Relaxed point defects in SnMo6S8 (R-3)

Each is one defect in a periodic cell, named by the atoms that it adds and removes. Nearby atoms may have rearranged, and its site needn't be the most stable one. Unless it was free, the lattice is the bulk crystal's, which may come from another functional.

One S vacancy (Mo24S31Sn4), relaxed in r2SCAN:
59
Lattice="0 10.7068 3.8049 9.2724 -5.3534 3.8049 9.2724 5.3534 -3.8049" pbc="T T T"
S 7.528 2.517 -0.956
S 12.601 5.261 -0.956
S 7.689 8.282 -0.956
Mo 5.324 1.333 -0.831
Mo 14.581 1.31 -0.791
Mo 3.117 2.778 -0.791
Mo 12.344 2.793 -0.778
Mo 14.728 3.944 -0.831
Mo 5.519 3.973 -0.778
Mo 9.954 9.294 -0.778
Mo 7.765 10.783 -0.831
Mo 10.12 11.972 -0.791
S 6.268 -0.36 0.879
S 15.595 -0.327 0.94
S 1.191 2.718 0.94
S 10.414 2.758 0.937
Mo 8.387 4.082 0.855
Mo 10.816 5.223 0.855
S 15.723 5.608 0.879
S 6.454 5.663 0.937
Mo 8.614 6.756 0.855
S 10.95 7.64 0.937
S 5.826 10.812 0.879
S 11.031 13.669 0.94
S 4.649 2.707 1.04
S 13.876 2.673 1.04
S 9.292 10.68 1.04
S 7.476 -2.963 2.841
S 9.244 -0.008 2.751
S 13.929 8.009 2.751
S 17.372 7.956 2.841
S 4.644 8.058 2.751
S 2.969 11.067 2.841
S 12.729 -0.064 2.892
S 7.587 3.054 2.894
S 12.106 5.043 2.894
S 2.852 5.068 2.892
S 8.124 7.962 2.894
S 12.235 11.056 2.892
Mo 9.931 3.961 3.035
Mo 7.737 5.479 3.035
Mo 10.149 6.62 3.035
Sn 13.688 2.442 3.8
Sn 4.543 2.985 3.8
Sn 9.586 10.633 3.8
Mo 8.419 -1.294 4.587
Mo 10.775 -0.138 4.619
Mo 8.597 1.377 4.575
Mo 3.766 6.798 4.619
Mo 13.053 6.757 4.575
Mo 6.166 7.926 4.575
Mo 15.456 7.937 4.587
Mo 3.943 9.416 4.587
Mo 13.277 9.4 4.619
S 10.929 2.319 4.738
S 5.816 5.436 4.738
S 11.072 8.305 4.738
S 9.272 5.353 4.887
Sn 9.272 5.353 7.485
